Relaxed structures: amorphous Ge43S40Te17

A learned potential made each cell by melting and quenching, and DFT then relaxed it at 0 K.

A cell of the glass, with its volume free (Ge43S40Te17), relaxed in r2SCAN+rVV10:
100
Lattice="14.0371 0 0 0 14.0371 0 0 0 14.0371" pbc="T T T"
Ge 2.951 8.813 0.059
Ge 12.241 13.608 0.238
Te 6.115 11.91 0.287
S 11.918 6.904 0.438
Ge 8.104 0.526 0.548
S 13.153 1.656 0.817
Te 2.922 2.658 0.798
S 0.832 8.989 0.84
S 8.618 4.598 1.192
Te 6.494 7.451 1.316
S 6.427 1.7 1.709
Ge 6.362 4.572 1.889
Ge 0.971 1.441 1.996
Ge 4.071 7.823 1.958
Ge 11.894 7.993 2.341
Te 12.499 10.512 2.328
S 9.616 1.233 2.408
Te 1.807 13.029 2.409
Te 2.559 5.779 2.574
S 8.969 11.841 3.167
S 9.886 8.112 3.334
Ge 10.774 13.542 3.442
S 3.775 9.502 3.464
Ge 7.468 1.43 3.745
S 13.19 6.608 3.818
Ge 10.425 10.262 3.843
Te 10.807 3.801 3.901
Te 5.456 12.532 3.908
S 0.789 2.546 3.971
Ge 1.412 9.903 3.999
Ge 1.376 7.397 4.233
S 4.81 2.202 4.596
Ge 8.252 3.858 4.706
S 7.316 6.02 4.729
S 7.052 9.505 4.851
Ge 4.97 5.604 5.249
Ge 4.009 0.184 5.272
Ge 11.895 5.548 5.403
Ge 7.847 11.689 5.399
Ge 1.679 1.115 5.478
Ge 4.895 10.255 5.506
S 0.117 13.515 5.742
Te 9.908 0.342 6.007
S 1.915 6.484 6.232
S 1.561 10.203 6.293
Te 10.621 10.196 6.458
Ge 12.083 2.198 6.59
Ge 4.88 3.316 6.607
Ge 7.568 7.655 6.614
S 10.405 6.631 6.653
S 5.136 7.468 6.795
Ge 8.268 3.617 7.176
S 13.16 4.873 7.175
Te 2.342 2.773 7.489
Ge 1.526 8.311 7.463
Ge 10.943 12.569 7.565
Te 4.025 13.13 7.593
Ge 13.292 13.365 7.828
Te 6.619 1.695 7.865
S 10.324 3.131 8.145
S 13.472 8.417 8.243
Ge 11.195 5.248 8.256
S 7.8 5.45 8.376
S 13.056 1.351 8.636
Te 6.959 11.93 8.56
Ge 4.671 7.311 9.036
S 2.854 8.586 9.237
Ge 2.59 0.635 9.399
Ge 9.44 11.735 9.501
Te 0.483 11.99 9.639
S 4.54 5.276 9.864
S 10.454 9.842 9.956
Ge 6.712 4.212 10.101
S 6.411 8.281 10.085
Ge 13.448 7.277 10.175
S 0.888 5.663 10.39
Te 11.086 6.244 10.564
Ge 6.077 10.46 10.552
Te 4.673 1.218 11.084
S 3.982 11.06 11.071
Ge 13.793 13.702 11.469
S 0.912 1.576 11.646
S 13.47 8.862 11.747
S 9.082 12.48 11.717
S 8.022 5.547 11.778
S 11.73 0.155 11.994
Ge 10.786 10.575 12.229
S 3.122 7.289 12.504
Ge 7.611 10.881 12.459
S 8.444 1.922 12.699
Ge 1.454 5.537 12.672
Ge 5.784 6.485 12.699
Ge 2.791 1.069 12.821
S 8.971 9.331 13.193
S 0.189 12.305 13.234
Ge 7.818 3.924 13.303
Ge 3.859 11.025 13.332
Ge 13.943 7.454 13.466
S 5.55 4.196 13.611
Ge 2.294 12.891 13.895

A cell of the glass, with its volume free (Ge43S40Te17), relaxed in r2SCAN+rVV10:
100
Lattice="13.8611 0 0 0 13.8611 0 0 0 13.8611" pbc="T T T"
S 5.081 4.395 0.05
Te 12.968 13.76 0.14
S 1.85 3.124 0.3
S 5.774 7.908 0.373
S 1.867 6.788 0.621
S 4.836 0.888 0.796
Te 13.333 9.666 0.925
S 2.174 12.339 0.918
S 8.456 10.251 1.034
Ge 3.808 2.993 1.235
Ge 9.503 12.213 1.246
Ge 5.964 5.965 1.643
Ge 11.961 11.772 1.585
Te 8.592 3.972 1.672
Ge 11.84 4.962 1.737
Ge 10.166 1.779 1.791
Ge 0.388 5.832 2.031
Ge 3.859 13.028 2.11
S 5.622 11.678 2.323
Te 12.405 2.633 2.843
Ge 12.962 7.936 2.847
S 3.331 8.892 3.095
Ge 6.236 1.99 3.246
Ge 3.948 6.612 3.188
S 4.225 3.354 3.33
S 10.726 7.804 3.329
Te 9.08 13.776 3.31
S 7.042 8.806 3.427
Ge 5.133 9.965 3.794
Ge 1.101 10.757 3.755
Te 12.748 12.572 3.993
S 2.952 13.778 3.986
Ge 8.423 4.733 4.186
Te 1.752 5.59 4.237
Ge 7.157 6.903 4.661
S 0.111 8.82 4.754
Ge 4.852 0.763 4.977
S 7.103 3.108 5.085
S 5.082 6.407 5.242
S 9.383 10.909 5.323
Ge 10.863 7.519 5.568
Ge 1.709 2.547 5.769
S 11.891 5.535 6.019
Ge 4.71 11.06 6.017
Ge 10.039 4.291 6.073
Ge 11.391 11.766 6.242
S 5.817 12.968 6.152
Ge 12.296 9.387 6.278
S 10.332 2.078 6.419
Te 2.089 11.355 6.416
S 3.879 2 6.706
Te 8.544 7.553 6.772
Ge 5.624 3.731 7.122
S 0.37 1.115 7.264
Ge 8.472 11.042 7.357
S 1.169 4.347 7.487
Te 3.189 7.633 7.513
S 8.864 13.176 7.752
S 8.831 4.608 7.992
S 6.749 1.836 8.124
Te 6.058 10.097 8.054
Ge 8.96 2.384 8.218
Te 13.245 8.409 8.462
Ge 1.689 9.69 8.575
Ge 0.308 2.658 8.78
S 9.874 9.984 8.772
Ge 2.408 5.604 8.921
Ge 5.426 6.71 9.001
S 12.132 3.565 9.074
S 2.79 13.223 9.413
S 4.26 4.596 9.526
Te 12.696 12.627 9.503
Ge 5.875 0.046 9.632
Ge 8.499 13.388 10.031
S 9.698 1.517 10.135
S 10.843 6.8 10.216
Ge 3.331 11.072 10.243
Ge 10.351 11.646 10.291
Ge 12.444 5.249 10.484
S 1.311 2.506 10.786
S 4.577 7.797 10.917
Te 0.879 6.327 10.951
Ge 1.98 0.373 11.226
S 5.53 1.651 11.307
S 7.73 9.138 11.403
Te 7.486 5.161 11.608
Ge 0.155 12.672 11.749
S 1.425 10.73 11.853
Ge 9.859 6.058 12.093
S 11.044 10.429 12.097
Ge 6.379 7.483 12.173
Te 5.203 11.81 12.379
Ge 4.18 0.331 12.452
Te 11.62 4.239 12.802
Ge 2.737 5.107 13.021
Ge 9.27 9.409 12.985
Ge 10.542 1.115 13.162
S 8.977 13.295 13.258
Ge 3.076 10.439 13.703
S 9.894 7.438 13.838

A cell of the glass, with its volume free (Ge43S40Te17), relaxed in r2SCAN+rVV10:
100
Lattice="13.9028 0 0 0 13.9028 0 0 0 13.9028" pbc="T T T"
Te 10.126 11.627 0.138
Te 3.667 13.732 0.153
Ge 7.335 10.324 0.291
Ge 8.175 1.167 0.378
Ge 0.472 4.574 0.633
Ge 5.676 1.413 0.804
Te 8.565 3.846 0.872
S 0.516 6.775 0.956
S 12.37 3.775 1.201
Te 0.228 12.567 1.39
Ge 12.299 7.212 1.557
S 12.896 9.326 1.946
Te 6.127 12.099 2.067
S 1.737 3.524 2.218
Ge 9.177 13.514 2.221
S 3.937 6.388 2.28
Ge 10.983 10.402 2.255
S 10.968 1.097 2.449
S 2.777 9.594 2.453
Ge 2.395 13.843 2.567
S 9.359 8.95 2.736
S 5.24 1.76 3.038
Ge 12.39 13.478 3.162
Ge 5.933 4.086 3.309
S 11.624 6.119 3.4
S 6.313 8.56 3.375
Ge 2.479 5.205 3.474
Ge 4.123 8.228 3.556
Ge 2.926 11.531 3.661
Ge 7.32 1.011 4.031
S 11.234 11.747 4.023
Ge 6.316 10.67 4.187
Ge 10.228 7.6 4.287
S 0.951 6.537 4.353
S 13.437 0.677 4.783
Ge 9.466 4.095 4.773
S 3.914 4.128 4.912
S 8.475 6.282 4.855
S 1.043 11.115 4.951
S 7.298 3.175 5.078
S 4.398 10.923 5.322
S 8.09 10.701 5.585
S 3.819 7.961 5.797
S 10.983 8.804 5.986
Ge 0.545 12.984 5.984
Te 5.886 13.883 6.059
S 9.691 0.041 6.33
Ge 4.055 5.844 6.462
S 2.321 0.354 6.55
Ge 0.756 6.499 6.616
Ge 7.997 12.574 6.823
S 12.644 5.551 6.908
Ge 7.403 7.453 6.857
Ge 9.563 3.956 7.337
S 0.725 8.576 7.338
S 6.041 5.578 7.421
S 2.241 5.128 7.615
S 12.919 12.533 7.555
Ge 5.826 2.234 7.742
Ge 11.508 7.358 7.652
Te 11.697 2.65 8.095
Ge 9.857 0.856 8.445
S 8.142 2.532 8.55
Te 9.261 6.309 8.676
Ge 2.686 13.779 8.694
Ge 3.597 8.02 8.934
Te 5.485 9.861 8.971
S 2.233 11.518 9.02
S 8.016 12.016 8.968
Ge 12.964 8.764 9.137
Ge 13.821 11.212 9.152
Te 5.041 0.245 9.68
S 1.165 1.001 9.904
Te 4.793 3.923 10.109
Te 10.727 9.745 10.375
Ge 9.538 13.079 10.375
Ge 4.856 6.53 10.617
S 13.851 7.428 10.715
Ge 1.997 8.375 10.943
S 13 12.351 10.997
Ge 12.452 2.467 11.211
Ge 2.833 11.714 11.408
S 10.89 4.208 11.539
Ge 5.095 10.308 11.508
Te 7.797 1.161 11.705
Ge 1.018 13.551 11.753
Ge 3.425 2.361 11.885
Ge 7.09 4.038 12.042
Te 7.04 7.1 12.047
Te 0.97 3.896 12.101
S 1.487 10.119 12.32
S 6.845 11.52 12.263
Ge 12.342 10.402 12.411
Te 3.171 6.764 12.693
S 11.854 1.018 12.912
Ge 5.173 8.578 13.384
Ge 0.097 1.098 13.742
Ge 10.856 4.631 13.687
Te 4.936 3.76 13.78
S 10.857 6.9 13.797

A cell of the glass, with its volume free (Ge43S40Te17), relaxed in r2SCAN+rVV10:
100
Lattice="13.8478 0 0 0 13.8478 0 0 0 13.8478" pbc="T T T"
S 10.802 3.658 0.101
Ge 7.914 9.649 0.113
Te 11.792 13.646 0.072
Ge 7.037 3.773 0.338
Te 1.644 2.292 0.4
S 4.844 3.589 0.489
S 7.989 1.775 0.655
Ge 9.769 5.708 0.71
Ge 4.175 5.78 0.812
Te 1.556 5.047 0.923
Ge 13.152 11.399 0.921
S 4.912 0.119 1.344
Te 1.728 12.914 1.566
S 7.831 5.253 1.783
Ge 13.572 1.048 1.995
S 1.141 9.043 2.034
Ge 10.333 8.981 1.988
Ge 6.705 0.966 2.293
S 8.118 9.31 2.347
Ge 3.262 1.175 2.59
Te 4.774 10.069 2.698
S 11.708 10.684 2.673
Te 11.202 6.686 2.791
Ge 2.247 10.701 3.011
S 4.546 5.97 3.195
S 9.782 2.589 3.421
Te 8.15 13.071 3.51
S 6.081 2.608 3.723
Te 13.276 3.923 4.014
Ge 2.324 6.048 3.967
Ge 13.453 9.16 3.976
Ge 6.096 11.682 4.316
Ge 8.016 3.06 4.725
S 1.014 10.88 4.875
Ge 11.402 2.441 4.974
Te 4.21 13.269 5.132
Te 12.22 0.007 5.205
Ge 1.058 0.299 5.211
S 2.956 3.97 5.234
Ge 5.435 7.06 5.202
S 7.854 5.185 5.348
S 3.234 8.043 5.423
Ge 1.05 2.815 5.869
Ge 10.034 5.787 5.988
Te 7.583 10.257 5.969
S 0.271 6.954 6.44
Te 11.621 10.37 6.6
Ge 4.53 5.049 6.689
Ge 3.19 11.232 6.796
Ge 8.563 2.065 6.918
S 10.564 3.265 6.939
Ge 2.212 7.491 7.341
Ge 5.851 0.207 7.421
S 9.238 0.013 7.507
S 9.218 7.332 7.55
Te 1.364 13.094 7.729
S 0.41 3.467 7.925
Ge 11.301 8.122 7.938
Ge 12.685 5.911 7.958
S 4.083 1.598 8.113
Ge 6.516 10.486 8.31
S 3.194 5.825 8.367
Ge 13.29 1.434 8.496
Ge 5.297 3.521 8.541
S 4.916 12.08 8.521
S 5.55 8.483 8.557
S 7.55 3.064 8.664
Ge 13.25 11.14 8.652
S 2.05 9.16 8.87
Ge 10.721 0.928 9.033
S 11.565 12.672 9.834
S 8.028 10.728 9.932
S 0.127 5.966 9.99
Ge 6.831 0.526 10.125
Ge 3.969 8.803 10.114
Te 11.511 9.271 10.374
Ge 3.197 1.2 10.506
S 10.816 4.545 10.514
S 13.451 1.846 10.816
S 2.626 3.363 10.875
Ge 4.822 4.019 11.075
Ge 13.32 7.648 11.265
Ge 6.73 12.003 11.349
Te 9.256 0.888 11.441
S 5.363 1.578 11.547
S 3.915 7.071 11.491
Te 1.197 12.304 11.533
Ge 12.88 13.657 11.473
Te 4.319 10.801 11.772
Ge 9.638 3.425 12
Ge 12.718 4.487 11.972
S 7.667 4.457 12.123
S 1.081 8.786 12.278
Ge 9.978 7.062 12.358
Ge 13.395 10.458 12.415
S 6.89 8.074 12.853
S 12.279 6.712 13.032
Ge 4.571 8.287 13.419
S 7.589 11.786 13.481
S 10.172 9.244 13.571

A cell of the glass, with its volume free (Ge43S40Te17), relaxed in r2SCAN+rVV10:
100
Lattice="14.0051 0 0 0 14.0051 0 0 0 14.0051" pbc="T T T"
Ge 9.19 11.124 0.032
Ge 8.377 13.607 0.022
S 7.984 3.137 0.361
S 10.506 7.837 0.483
S 7.199 6.737 0.558
Ge 11.527 1.054 0.706
S 11.364 11.23 0.743
Ge 1.691 4.255 0.763
S 1.274 11.452 0.93
Ge 12.11 4.309 1.073
S 1.711 6.478 1.111
Te 6.062 13.611 1.202
Ge 4.034 6.591 1.319
Ge 12.341 9.139 1.584
Ge 0.29 13.363 1.638
Ge 8.6 8.062 1.672
Te 4.484 9.416 1.7
S 9.768 0.199 1.77
S 2.1 0.639 1.849
S 8.048 10.224 1.814
S 12.408 2.413 2.245
Te 4.562 2.947 2.741
Ge 2.48 10.726 2.673
Ge 1.891 2.727 2.806
Te 12.691 6.157 2.79
Ge 10.972 11.929 3.088
S 13.024 13.148 3.417
S 9.625 3.926 3.631
S 8.775 7.339 3.8
S 11.606 9.552 3.81
S 1.255 9.312 3.855
S 3.331 12.341 4.003
S 2.615 5.811 4.41
Ge 10.594 5.814 4.36
Ge 9.382 9.537 4.712
Ge 4.073 4.155 4.913
S 7.927 1.47 5.078
Ge 1.071 2.193 5.263
Ge 9.516 2.942 5.632
S 5.978 5.128 5.553
S 4.579 8.579 5.571
Ge 2.434 9.309 5.769
S 11.453 1.81 5.998
Ge 2.688 11.798 6.081
S 3.146 2.599 6.215
S 6.526 12.718 6.428
Te 13.807 4.32 6.477
Ge 1.754 5.969 6.469
Te 10.436 11.938 6.616
Te 0.372 12.932 6.665
Ge 5.114 6.736 6.83
Ge 10.968 5.766 6.94
S 0.954 8.064 6.89
Ge 12.515 10.185 6.943
Ge 7.318 0.719 7.058
S 9.07 4.376 7.238
Te 10.149 8.467 7.157
Ge 4.576 12.567 7.529
Ge 10.844 0.287 7.563
Ge 7.317 9.568 7.639
S 3.437 5.815 7.975
S 5.871 2.029 8.097
S 6.838 7.267 8.15
S 8.926 0.82 8.593
Te 4.546 10.302 8.788
Ge 4.57 0.516 9.108
S 1.082 2.089 9.11
Ge 0.517 13.921 9.119
S 13.411 10.419 9.305
Te 13.232 6.339 9.691
Te 12.049 0.135 9.845
S 8.19 10.257 9.78
Ge 3.019 2.136 10.208
S 2.509 8.274 10.307
Ge 0.323 8.59 10.286
S 5.749 4.845 10.504
Ge 6.281 10.944 10.585
Ge 5.665 7.154 10.727
Te 1.865 12.573 10.85
Ge 3.569 4.502 10.963
S 10.829 8.756 11.036
Te 6.163 13.552 11.053
Ge 12.281 10.701 11.494
Te 9.661 5.359 11.573
Ge 2.107 6.508 11.831
Ge 12.125 6.905 12.095
Ge 7.723 7.183 12.357
S 13.881 9.208 12.415
Te 2.562 0.868 12.474
Ge 8.366 1.73 12.494
Ge 9.363 9.007 12.698
S 6.062 10.169 12.655
S 10.803 2.089 12.773
S 4.215 7.175 12.888
Te 13.718 4.036 13.042
Ge 3.741 9.583 13.014
Ge 4.525 12.771 13.161
Te 3.937 3.575 13.456
Ge 9.929 4.02 13.802
S 13.138 13.874 13.76

A cell of the glass, with its volume free (Ge43S40Te17), relaxed in r2SCAN+rVV10:
100
Lattice="13.9767 0 0 0 13.9767 0 0 0 13.9767" pbc="T T T"
S 0.089 9.765 0.182
S 9.57 10.325 0.198
S 10.405 3.305 0.349
Ge 10.195 1.091 0.637
Ge 7.403 7.084 0.778
Ge 12.885 7.988 0.841
Te 5.814 9.09 0.762
Ge 0.158 4.508 0.852
S 6.652 1.301 1.149
Te 12.194 13.456 1.087
Te 2.687 4.676 1.293
S 6.626 5.057 1.258
Ge 13.783 1.47 1.355
Ge 10.592 8.724 1.457
Te 2.169 0.335 1.691
Ge 3.452 7.955 1.732
S 9.263 7.021 2.039
Te 5.364 12.394 2.156
Ge 8.516 0.783 2.352
S 2.375 9.888 2.567
S 13.864 7.584 2.808
Te 13.048 3.389 2.993
S 9.015 12.681 3.018
S 10.961 9.896 3.344
Ge 2.31 2.907 3.395
S 4.721 7.247 3.714
Ge 3.679 11.226 3.693
Te 5.023 3.076 3.859
S 8.782 2.224 4.023
Ge 7.127 11.963 3.968
Ge 2.023 12.973 3.961
Ge 12.997 9.258 4.069
S 7.398 9.678 4.188
Ge 0.134 11.494 4.563
S 1.935 5.117 4.764
Ge 4.237 5.333 4.819
Te 7.754 5.554 5.042
Te 11.236 6.114 5.107
Te 12.526 13.453 5.507
S 2.529 0.503 5.569
Ge 5.584 8.652 5.616
S 4.316 10.631 5.717
Ge 7.878 1.568 5.997
Ge 12.879 7.808 6.125
Te 6.304 13.356 6.144
Ge 8.696 9.297 6.159
S 9.67 11.356 6.367
S 0.889 10.863 6.602
Ge 0.686 0.372 6.823
Ge 7.033 3.796 6.806
Ge 1.453 4.464 6.897
Ge 9.374 6.83 6.853
Te 13.544 2.718 7.146
Ge 4.864 4.893 7.164
S 9.581 1.218 7.449
Ge 12.713 11.197 7.392
Ge 0.524 6.61 7.559
S 2.294 8.006 7.722
S 7.109 9.746 7.814
Ge 7.994 11.81 7.801
Ge 10.412 3.634 8.004
S 3.185 3.677 8.046
Te 11.769 8.709 8.348
S 5.507 6.592 8.494
S 8.173 4.125 8.749
S 2.978 11.812 9.041
Te 5.68 1.076 9.083
Ge 1.315 13.35 9.052
S 13.152 12.554 9.307
Te 12.714 6.208 9.378
Ge 3.54 7.211 9.362
Ge 8.358 1.699 9.585
Ge 8.428 12.896 10.096
Te 11.324 2.617 10.444
S 4.312 9.003 10.639
S 0.721 9.305 10.623
S 10.287 11.335 10.597
Ge 2.546 10.537 10.825
Te 1.651 1.079 10.905
S 2.629 5.945 10.88
S 8.114 8.678 11.082
S 6.741 11.784 11.175
Ge 5.528 13.683 11.331
S 9.67 5.727 11.632
Ge 12.199 12.533 11.562
S 5.855 5.997 11.783
S 11.698 8.444 11.909
S 7.486 3.026 12.038
Ge 9.851 9.646 12.06
Ge 13.203 10.177 12.11
Ge 9.701 3.58 12.219
Ge 7.886 6.865 12.394
Ge 3.811 7.318 12.472
Ge 3.32 13.819 12.619
S 2.689 11.575 12.761
S 9.255 0.018 12.892
Ge 7.176 0.902 12.945
Ge 5.588 4.187 13.378
S 13.936 2.699 13.46
S 13.041 6.075 13.643
